Relaxed crystal structures

Na3Pt7B2 (R-3m), relaxed in r2SCAN:
{"group": "R-3m", "cell": {"a": 5.446, "c": 22.403}, "sites": [["Na", "3a", 0, 0, 0], ["Na", "6c", 0, 0, 0.1426], ["Pt", "3b", 0, 0, 0.5], ["Pt", "18h", 0.1651, 0.8349, 0.3996], ["B", "6c", 0, 0, 0.3324]]}

Pt3ZnB (Cmcm), relaxed in r2SCAN:
{"group": "Cmcm", "cell": {"a": 3.284, "b": 10.206, "c": 8.213}, "sites": [["Pt", "4c", 0, 0.9391, 0.25], ["Pt", "8f", 0, 0.6345, 0.0158], ["Zn", "4c", 0, 0.2205, 0.25], ["B", "4a", 0, 0, 0]]}

Pt3GaB (Cmcm), relaxed in r2SCAN:
{"group": "Cmcm", "cell": {"a": 3.4, "b": 10.273, "c": 7.946}, "sites": [["Pt", "4c", 0, 0.929, 0.25], ["Pt", "8f", 0, 0.6341, 0.0271], ["Ga", "4c", 0, 0.229, 0.25], ["B", "4a", 0, 0, 0]]}
